Relaxed crystal structures

Sr6MgSn(BO3)6 (R-3), relaxed in r2SCAN:
{"group": "R-3", "cell": {"a": 12.112, "c": 9.12}, "sites": [["Sr", "18f", 0.033, 0.4676, 0.3091], ["Mg", "3a", 0, 0, 0], ["Sn", "3b", 0, 0, 0.5], ["B", "18f", 0.0569, 0.1884, 0.2325], ["O", "18f", 0.0117, 0.2652, 0.1847], ["O", "18f", 0.0265, 0.8747, 0.1464], ["O", "18f", 0.0443, 0.1611, 0.3841]]}
